Relaxed structures: Fd-3m YPt2(111) on P63/mmc K3Sb(0001)

4 cells of YPt2(111) on 3 of K3Sb(0001), with [1-10] along [1-100]; the film is strained by −3.2% and −3.2% in the plane and +2.6% along its normal. The learned potential PET-MAD placed the film on the substrate, for up to three pairs of terminations. DFT then relaxed up to 6 Å on each side of the interface, with the rest of the substrate held and the rest of the film rigid, and the same atoms of each slab alone.

The interface (45 K, 48 Pt, 15 Sb and 24 Y atoms), relaxed in r2SCAN+rVV10:
132
Lattice="0 10.4444 0 -9.0451 -5.2222 0 0 0 51.84" pbc="T T F"
K -9.042 -1.74 6.814
K -6.027 3.482 6.814
K -3.012 8.704 6.814
Sb -6.022 -3.476 8.546
Sb -9.037 1.746 8.546
Sb -3.007 1.746 8.546
K -6.026 -0.003 8.6
K -9.041 5.22 8.6
K -3.011 5.22 8.6
K -3.024 -1.745 10.383
K -6.039 3.477 10.383
K -0.009 3.477 10.383
K -6.03 -3.482 12.157
K -3.015 1.741 12.157
K 0 6.963 12.157
Sb -3.015 -1.741 13.942
K -6.03 0 13.942
K 0 0 13.942
Sb -6.03 3.482 13.942
Sb 0 3.482 13.942
K -3.015 5.222 13.942
K -6.03 -3.482 15.728
K -3.015 1.741 15.728
K 0 6.963 15.728
K -3.015 -1.741 17.503
K -6.03 3.482 17.503
K 0 3.482 17.503
Sb -6.03 -3.482 19.289
K -6.03 0 19.289
K 0 0 19.289
Sb -3.015 1.741 19.289
K -3.015 5.222 19.289
Sb 0 6.963 19.289
K -3.015 -1.741 21.074
K -6.03 3.482 21.074
K 0 3.482 21.074
K -6.03 -3.482 22.849
K -3.015 1.741 22.849
K 0 6.963 22.849
Sb -3.015 -1.741 24.635
K -6.03 0 24.635
K 0 0 24.635
Sb -6.03 3.482 24.635
Sb 0 3.482 24.635
K -3.015 5.222 24.635
K -6.03 -3.482 26.421
K -3.015 1.741 26.421
K 0 6.963 26.421
K -9.039 -2.23 28.04
K -2.589 -1.491 28.04
K -6.46 3.726 28.04
Sb -6.249 -3.581 30.036
Sb -2.814 1.594 30.039
Sb -9.008 1.985 30.055
K -6.027 -0.007 30.321
K -3.012 5.223 30.266
K -0.001 0.005 30.998
K -5.607 3.267 30.978
K -0.029 3.937 30.985
K -3.395 8.457 30.983
Pt -2.323 1.442 32.793
Pt -6.66 6.517 32.782
Pt -0.094 7.735 32.801
Pt -6.763 -1.362 33.326
Pt -4.491 0.058 33.337
Pt -6.859 1.314 33.315
Pt -2.173 3.996 33.384
Pt -4.523 5.11 33.357
Pt -2.374 6.585 33.367
Pt -8.944 -2.717 33.522
Pt -2.219 -1.145 33.517
Pt -6.944 3.887 33.5
Y -4.583 -2.634 34.586
Y -9.039 0.061 34.596
Y -4.493 2.585 34.588
Y -0.009 0.004 34.764
Pt -6.177 5.519 35.44
Pt -1.197 7.801 35.449
Pt -6.044 0.004 35.506
Pt -1.706 2.358 35.453
Y -3.02 5.232 36.023
Y -7.566 -2.53 36.096
Y -3.085 -0.049 36.091
Y -7.471 2.599 36.091
Pt -5.182 3.873 37.473
Pt -0.774 4.02 37.495
Pt -3.116 7.796 37.49
Pt -5.37 -1.342 37.775
Pt -7.557 0.094 37.762
Pt -5.218 1.272 37.76
Pt -0.613 1.395 37.764
Pt -2.937 2.578 37.84
Pt -7.532 5.051 37.764
Pt -5.347 6.472 37.824
Pt -0.795 6.617 37.839
Pt -0.908 9.221 37.755
Y -7.548 -2.612 39.383
Y -3.026 0 39.383
Y -7.548 2.611 39.383
Y -3.026 5.222 39.383
Pt -4.534 -2.614 39.991
Pt -0.011 -0.003 39.991
Pt -4.534 2.609 39.991
Pt -0.011 5.22 39.991
Y -6.043 0 40.524
Y -1.52 2.611 40.524
Y -6.043 5.222 40.524
Y -1.52 7.834 40.524
Pt -8.297 -3.912 42.229
Pt -6.048 -2.594 42.231
Pt -8.316 -1.305 42.248
Pt -3.774 -1.301 42.229
Pt -1.525 0.018 42.231
Pt -8.297 1.31 42.229
Pt -3.793 1.307 42.248
Pt -6.048 2.629 42.231
Pt -8.316 3.918 42.248
Pt -3.774 3.921 42.229
Pt -1.525 5.24 42.231
Pt -3.793 6.529 42.248
Y -6.042 0.003 43.769
Y -1.519 2.614 43.769
Y -6.042 5.225 43.769
Y -1.519 7.836 43.769
Pt -7.551 -2.62 44.561
Pt -3.029 -0.009 44.561
Pt -7.551 2.602 44.561
Pt -3.029 5.213 44.561
Y -4.533 -2.607 45.054
Y -0.011 0.004 45.054
Y -4.533 2.615 45.054
Y -0.011 5.226 45.054

The strained slab of Fd-3m YPt2(111) alone (48 Pt and 24 Y atoms), relaxed in r2SCAN+rVV10:
72
Lattice="0 10.4444 0 -9.0451 -5.2222 0 0 0 25.6" pbc="T T F"
Pt -6.789 -3.885 6.935
Pt -9.026 -2.595 6.942
Pt -6.789 -1.3 6.888
Pt -2.267 -1.273 6.934
Pt -4.505 0.019 6.94
Pt -6.79 1.339 6.927
Pt -2.268 1.312 6.867
Pt -9.027 2.631 6.938
Pt -6.788 3.922 6.901
Pt -2.264 3.949 6.946
Pt -4.503 5.237 6.926
Pt -2.267 6.534 6.878
Y -9.044 -5.215 8.162
Y -4.526 -2.595 8.152
Y -4.523 2.618 8.166
Y -0.009 5.227 8.163
Pt -6.074 -0.001 9.098
Pt -1.542 2.546 9.096
Pt -6.021 5.221 9.099
Pt -1.535 7.803 9.097
Y -7.532 -2.599 9.657
Y -3.001 0.012 9.65
Y -7.539 2.611 9.66
Y -3.025 5.248 9.657
Pt -0.687 4.024 11.175
Pt -5.264 -1.378 11.267
Pt -5.12 1.24 11.304
Pt -5.402 3.845 11.34
Pt -7.597 5.274 11.283
Pt -0.838 9.242 11.274
Pt -7.444 0.05 11.433
Pt -0.786 1.419 11.442
Pt -2.998 2.783 11.368
Pt -5.268 6.452 11.388
Pt -0.653 6.629 11.373
Pt -2.997 7.768 11.37
Y -7.543 -2.608 12.978
Y -3.021 0.003 12.978
Y -7.543 2.614 12.978
Y -3.021 5.226 12.978
Pt -4.528 -2.61 13.586
Pt -0.006 0.001 13.586
Pt -4.528 2.612 13.586
Pt -0.006 5.223 13.586
Y -6.038 0.004 14.119
Y -1.515 2.615 14.119
Y -6.038 5.226 14.119
Y -1.515 7.837 14.119
Pt -8.291 -3.908 15.824
Pt -6.042 -2.59 15.826
Pt -8.31 -1.301 15.843
Pt -3.769 -1.297 15.824
Pt -1.52 0.021 15.826
Pt -8.291 1.314 15.824
Pt -3.788 1.31 15.843
Pt -6.042 2.632 15.826
Pt -8.31 3.921 15.843
Pt -3.769 3.925 15.824
Pt -1.52 5.243 15.826
Pt -3.788 6.532 15.843
Y -6.037 0.006 17.364
Y -1.514 2.617 17.364
Y -6.037 5.228 17.364
Y -1.514 7.84 17.364
Pt -7.546 -2.617 18.156
Pt -3.023 -0.006 18.156
Pt -7.546 2.605 18.156
Pt -3.023 5.216 18.156
Y -4.528 -2.603 18.649
Y -0.005 0.008 18.649
Y -4.528 2.619 18.649
Y -0.005 5.23 18.649

The interface (45 K, 48 Pt, 15 Sb and 24 Y atoms), relaxed in r2SCAN+rVV10:
132
Lattice="0 10.4444 0 -9.0451 -5.2222 0 0 0 53.76" pbc="T T F"
K -9.042 -1.74 7.316
K -6.027 3.482 7.316
K -3.012 8.704 7.316
Sb -6.022 -3.476 9.049
Sb -9.037 1.746 9.049
Sb -3.007 1.746 9.049
K -6.026 -0.003 9.103
K -9.041 5.22 9.103
K -3.011 5.22 9.103
K -3.024 -1.745 10.886
K -6.039 3.477 10.886
K -0.009 3.477 10.886
K -6.03 -3.482 12.66
K -3.015 1.741 12.66
K 0 6.963 12.66
Sb -3.015 -1.741 14.445
K -6.03 0 14.445
K 0 0 14.445
Sb -6.03 3.482 14.445
Sb 0 3.482 14.445
K -3.015 5.222 14.445
K -6.03 -3.482 16.23
K -3.015 1.741 16.23
K 0 6.963 16.23
K -3.015 -1.741 18.006
K -6.03 3.482 18.006
K 0 3.482 18.006
Sb -6.03 -3.482 19.791
K -6.03 0 19.791
K 0 0 19.791
Sb -3.015 1.741 19.791
K -3.015 5.222 19.791
Sb 0 6.963 19.791
K -3.015 -1.741 21.577
K -6.03 3.482 21.577
K 0 3.482 21.577
K -6.03 -3.482 23.352
K -3.015 1.741 23.352
K 0 6.963 23.352
Sb -3.015 -1.741 25.138
K -6.03 0 25.138
K 0 0 25.138
Sb -6.03 3.482 25.138
Sb 0 3.482 25.138
K -3.015 5.222 25.138
K -6.03 -3.482 26.923
K -3.015 1.741 26.923
K 0 6.963 26.923
K -2.718 8.679 28.605
K -0.104 3.231 28.677
K -6.23 3.712 28.841
K -6.028 0.07 29.679
Sb -2.923 1.62 30.327
Sb -0.114 6.799 30.449
Sb -6 -3.314 30.477
K -3.092 5.03 30.585
K -8.848 4.961 31.521
K -3.131 -1.556 31.813
K -8.829 -1.713 32.066
K -6.396 2.396 32.691
Y -5.539 5.899 33.293
Y -2.418 1.66 33.385
Y -1.156 6.659 33.561
Y -5.965 -1.094 33.979
Pt -1.308 -0.745 34.588
Pt -7.864 5.488 34.85
Pt -3.32 7.936 34.88
Pt -1.475 3.806 35.003
Pt -3.577 5.338 35.109
Pt -3.789 0.063 35.217
Pt -8.448 0.227 35.249
Pt -8.094 -2.331 35.42
Pt -8.358 2.926 35.372
Pt -6.038 1.3 35.536
Pt -3.861 2.703 35.488
Pt -5.688 7.024 35.696
Y -1.34 1.338 36.546
Y -6.035 4.159 36.548
Y -1.539 6.702 36.874
Y -5.989 -1.076 37.245
Pt -2.898 -1.204 37.453
Pt -2.916 4.144 37.514
Pt -7.58 -3.889 37.551
Pt -7.645 1.455 37.571
Y -0.057 3.999 38.132
Y -4.41 1.58 38.164
Y -8.982 4.045 38.196
Y -4.478 6.607 38.26
Pt -9.024 -3.778 39.819
Pt -6.762 -2.475 39.818
Pt -4.502 -1.167 39.819
Pt -6.765 0.136 39.822
Pt -2.239 0.136 39.818
Pt -9.024 1.444 39.819
Pt -6.762 2.747 39.818
Pt -2.242 2.747 39.822
Pt -4.502 4.055 39.819
Pt -6.765 5.358 39.822
Pt -2.239 5.358 39.818
Pt -2.242 7.969 39.822
Y -9.025 -1.171 41.45
Y -4.503 1.44 41.45
Y -9.025 4.051 41.45
Y -4.503 6.662 41.45
Pt -6.01 -1.173 42.049
Pt -1.488 1.439 42.049
Pt -6.01 4.05 42.049
Pt -1.488 6.661 42.049
Y -7.52 -3.783 42.633
Y -2.998 -1.172 42.633
Y -7.52 1.439 42.633
Y -2.998 4.05 42.633
Pt -5.079 -2.375 44.268
Pt -7.53 -1.369 44.254
Pt -0.556 0.236 44.268
Pt -5.432 0.252 44.258
Pt -3.008 1.242 44.254
Pt -5.079 2.847 44.268
Pt -0.909 2.863 44.258
Pt -7.53 3.853 44.254
Pt -5.432 5.474 44.258
Pt -0.556 5.458 44.268
Pt -3.008 6.464 44.254
Pt -0.909 8.085 44.258
Y -7.52 -3.779 46.036
Y -2.998 -1.168 46.036
Y -7.52 1.443 46.036
Y -2.998 4.054 46.036
Pt -9.018 -1.167 46.542
Pt -4.495 1.444 46.542
Pt -9.018 4.055 46.542
Pt -4.495 6.666 46.542

The strained slab of Fd-3m YPt2(111) alone (48 Pt and 24 Y atoms), relaxed in r2SCAN+rVV10:
72
Lattice="0 10.4444 0 -9.0451 -5.2222 0 0 0 25.92" pbc="T T F"
Y -6.012 -1.159 6.612
Y -1.492 1.453 6.612
Y -6.011 4.059 6.612
Y -1.489 6.67 6.612
Pt -8.078 -2.336 8.096
Pt -8.473 0.245 8.102
Pt -3.557 0.275 8.097
Pt -5.989 1.225 8.08
Pt -8.079 2.887 8.097
Pt -3.95 2.856 8.104
Pt -1.466 3.836 8.082
Pt -8.477 5.467 8.103
Pt -3.557 5.498 8.098
Pt -5.991 6.443 8.079
Pt -3.954 8.078 8.104
Pt -1.469 9.054 8.079
Y -6.005 -1.148 9.808
Y -1.483 1.463 9.808
Y -6.004 4.074 9.808
Y -1.481 6.685 9.808
Pt -7.502 -3.763 10.323
Pt -2.979 -1.152 10.323
Pt -7.502 1.459 10.323
Pt -2.979 4.07 10.324
Y -9.01 -1.145 10.94
Y -4.488 1.466 10.94
Y -9.01 4.078 10.939
Y -4.488 6.689 10.939
Pt -9.009 -3.76 12.591
Pt -6.746 -2.456 12.591
Pt -4.486 -1.148 12.591
Pt -6.749 0.155 12.594
Pt -2.223 0.155 12.591
Pt -9.009 1.463 12.591
Pt -6.746 2.766 12.591
Pt -2.227 2.766 12.594
Pt -4.486 4.074 12.591
Pt -6.749 5.377 12.594
Pt -2.223 5.377 12.591
Pt -2.227 7.988 12.594
Y -9.009 -1.152 14.223
Y -4.487 1.459 14.223
Y -9.009 4.07 14.223
Y -4.487 6.681 14.223
Pt -5.994 -1.154 14.822
Pt -1.472 1.457 14.822
Pt -5.994 4.069 14.822
Pt -1.472 6.68 14.822
Y -7.504 -3.764 15.406
Y -2.982 -1.153 15.406
Y -7.504 1.458 15.406
Y -2.982 4.069 15.406
Pt -5.063 -2.356 17.041
Pt -7.514 -1.35 17.026
Pt -5.416 0.271 17.031
Pt -0.54 0.255 17.041
Pt -2.992 1.261 17.026
Pt -5.063 2.866 17.041
Pt -0.893 2.882 17.031
Pt -7.514 3.872 17.026
Pt -5.416 5.493 17.031
Pt -0.54 5.477 17.041
Pt -2.992 6.483 17.026
Pt -0.893 8.104 17.031
Y -7.504 -3.76 18.809
Y -2.982 -1.149 18.809
Y -7.504 1.462 18.809
Y -2.982 4.073 18.809
Pt -9.002 -1.149 19.315
Pt -4.479 1.463 19.315
Pt -9.002 4.074 19.315
Pt -4.479 6.685 19.315

The interface (45 K, 48 Pt, 15 Sb and 24 Y atoms), relaxed in r2SCAN+rVV10:
132
Lattice="0 10.4444 0 -9.0451 -5.2222 0 0 0 53.76" pbc="T T F"
K -9.042 -1.74 7.293
K -6.027 3.482 7.293
K -3.012 8.704 7.293
Sb -6.022 -3.476 9.025
Sb -9.037 1.746 9.025
Sb -3.007 1.746 9.025
K -6.026 -0.003 9.079
K -9.041 5.22 9.079
K -3.011 5.22 9.079
K -3.024 -1.745 10.862
K -6.039 3.477 10.862
K -0.009 3.477 10.862
K -6.03 -3.482 12.636
K -3.015 1.741 12.636
K 0 6.963 12.636
Sb -3.015 -1.741 14.422
K -6.03 0 14.422
K 0 0 14.422
Sb -6.03 3.482 14.422
Sb 0 3.482 14.422
K -3.015 5.222 14.422
K -6.03 -3.482 16.207
K -3.015 1.741 16.207
K 0 6.963 16.207
K -3.015 -1.741 17.983
K -6.03 3.482 17.983
K 0 3.482 17.983
Sb -6.03 -3.482 19.768
K -6.03 0 19.768
K 0 0 19.768
Sb -3.015 1.741 19.768
K -3.015 5.222 19.768
Sb 0 6.963 19.768
K -3.015 -1.741 21.553
K -6.03 3.482 21.553
K 0 3.482 21.553
K -6.03 -3.482 23.329
K -3.015 1.741 23.329
K 0 6.963 23.329
Sb -3.015 -1.741 25.114
K -6.03 0 25.114
K 0 0 25.114
Sb -6.03 3.482 25.114
Sb 0 3.482 25.114
K -3.015 5.222 25.114
K -6.03 -3.482 26.9
K -3.015 1.741 26.9
K 0 6.963 26.9
K -6.3 3.405 28.692
K -8.876 -2.05 28.785
K -2.971 -1.375 28.809
K -2.992 5.316 29.347
Sb -3.093 1.927 30.221
Sb -6.008 6.892 30.391
Sb -8.973 1.817 30.642
K -5.935 0.025 31.185
K -0.499 -0.019 31.57
K -5.643 3.488 31.995
K -0.968 4.006 32.103
K -3.027 7.55 32.378
Y -6.738 -3.265 33.267
Y -8.541 2.026 33.853
Y -3.916 -0.122 34.982
Y -3.89 4.464 35.112
Pt -0.869 9.631 35.063
Pt -5.86 2.13 35.211
Pt -0.926 4.978 35.232
Pt -5.111 7.407 35.264
Y -0.998 2.059 35.431
Y -7.169 -0.559 35.909
Y -7.199 4.705 35.935
Y -2.315 7.377 36.01
Pt -2.493 -0.333 37.375
Pt -6.952 -3.079 37.477
Pt -4.9 0.771 37.507
Pt -2.474 4.681 37.539
Pt -4.795 3.378 37.557
Pt -4.739 5.995 37.564
Pt -4.652 -1.83 37.662
Pt -0.128 0.77 37.717
Pt -7.081 2.173 37.681
Pt -0.16 3.451 37.673
Pt -0.25 6.034 37.75
Pt -0.343 8.643 37.75
Y -2.484 2.12 38.924
Y -6.936 -0.492 39.25
Y -6.93 4.735 39.255
Y -2.508 7.344 39.297
Pt -3.89 -0.417 39.832
Pt -8.406 -3.08 39.88
Pt -8.487 2.134 39.918
Pt -3.944 4.722 39.851
Y -5.451 -3.086 40.451
Y -0.928 -0.474 40.451
Y -5.451 2.137 40.451
Y -0.928 4.748 40.451
Pt -7.712 -4.39 42.109
Pt -7.709 -1.778 42.105
Pt -3.189 -1.779 42.109
Pt -5.449 -0.47 42.106
Pt -7.712 0.832 42.109
Pt -3.186 0.833 42.105
Pt -0.926 2.141 42.106
Pt -7.709 3.444 42.105
Pt -3.189 3.444 42.109
Pt -5.449 4.752 42.106
Pt -3.186 6.055 42.105
Pt -0.926 7.363 42.106
Y -5.447 -3.086 43.817
Y -0.924 -0.475 43.817
Y -5.447 2.136 43.817
Y -0.924 4.747 43.817
Pt -6.956 -0.476 44.306
Pt -2.434 2.135 44.306
Pt -6.956 4.746 44.306
Pt -2.434 7.357 44.306
Y -8.463 -3.086 45.289
Y -3.941 -0.475 45.289
Y -8.463 2.137 45.289
Y -3.941 4.748 45.289
Pt -6.193 -1.794 46.5
Pt -8.48 -0.473 46.498
Pt -6.193 0.849 46.497
Pt -1.67 0.817 46.5
Pt -3.958 2.138 46.498
Pt -6.193 3.428 46.5
Pt -1.67 3.46 46.497
Pt -8.48 4.749 46.498
Pt -1.67 6.04 46.5
Pt -6.193 6.071 46.497
Pt -3.958 7.36 46.498
Pt -1.67 8.682 46.497

The strained slab of Fd-3m YPt2(111) alone (48 Pt and 24 Y atoms), relaxed in r2SCAN+rVV10:
72
Lattice="0 10.4444 0 -9.0451 -5.2222 0 0 0 25.6" pbc="T T F"
Y -8.462 -3.036 6.92
Y -3.933 -0.458 6.919
Y -8.453 2.194 6.869
Y -3.929 4.793 6.997
Pt -5.559 -3.092 7.479
Pt -0.899 -0.472 7.489
Pt -5.35 2.094 7.471
Pt -0.904 4.92 7.48
Y -6.952 -0.409 8.243
Y -2.447 2.149 8.247
Y -6.97 4.825 8.247
Y -2.374 7.404 8.264
Pt -4.654 -1.646 9.63
Pt -7.089 2.189 9.612
Pt -0.078 3.393 9.624
Pt -2.454 -0.259 9.788
Pt -0.045 0.796 9.795
Pt -4.844 3.561 9.766
Pt -2.423 4.582 9.785
Pt -4.523 6.169 9.774
Pt -0.23 5.999 9.947
Pt -0.338 8.634 9.867
Pt -6.835 -3.075 9.956
Pt -4.788 0.956 9.957
Y -6.959 -0.454 11.507
Y -2.431 2.166 11.515
Y -6.96 4.759 11.508
Y -2.45 7.385 11.525
Pt -8.515 -3.022 12.058
Pt -3.942 -0.509 12.058
Pt -8.392 2.179 12.065
Pt -3.945 4.774 12.051
Y -5.448 -3.058 12.65
Y -0.925 -0.447 12.65
Y -5.448 2.164 12.65
Y -0.925 4.775 12.65
Pt -7.708 -4.362 14.307
Pt -7.705 -1.751 14.303
Pt -3.186 -1.751 14.307
Pt -5.446 -0.443 14.304
Pt -7.708 0.86 14.307
Pt -3.183 0.86 14.303
Pt -0.923 2.168 14.304
Pt -7.705 3.471 14.303
Pt -3.186 3.471 14.307
Pt -5.446 4.779 14.304
Pt -3.183 6.083 14.303
Pt -0.923 7.39 14.304
Y -5.443 -3.058 16.015
Y -0.921 -0.447 16.015
Y -5.443 2.164 16.015
Y -0.921 4.775 16.015
Pt -6.953 -0.449 16.504
Pt -2.43 2.162 16.504
Pt -6.953 4.774 16.504
Pt -2.43 7.385 16.504
Y -8.46 -3.058 17.487
Y -3.937 -0.447 17.487
Y -8.46 2.164 17.487
Y -3.937 4.775 17.487
Pt -6.189 -1.766 18.698
Pt -8.477 -0.445 18.696
Pt -1.667 0.845 18.698
Pt -6.189 0.876 18.695
Pt -3.954 2.166 18.696
Pt -6.189 3.456 18.698
Pt -1.667 3.487 18.695
Pt -8.477 4.777 18.696
Pt -6.189 6.098 18.695
Pt -1.667 6.067 18.698
Pt -3.954 7.388 18.696
Pt -1.667 8.71 18.695
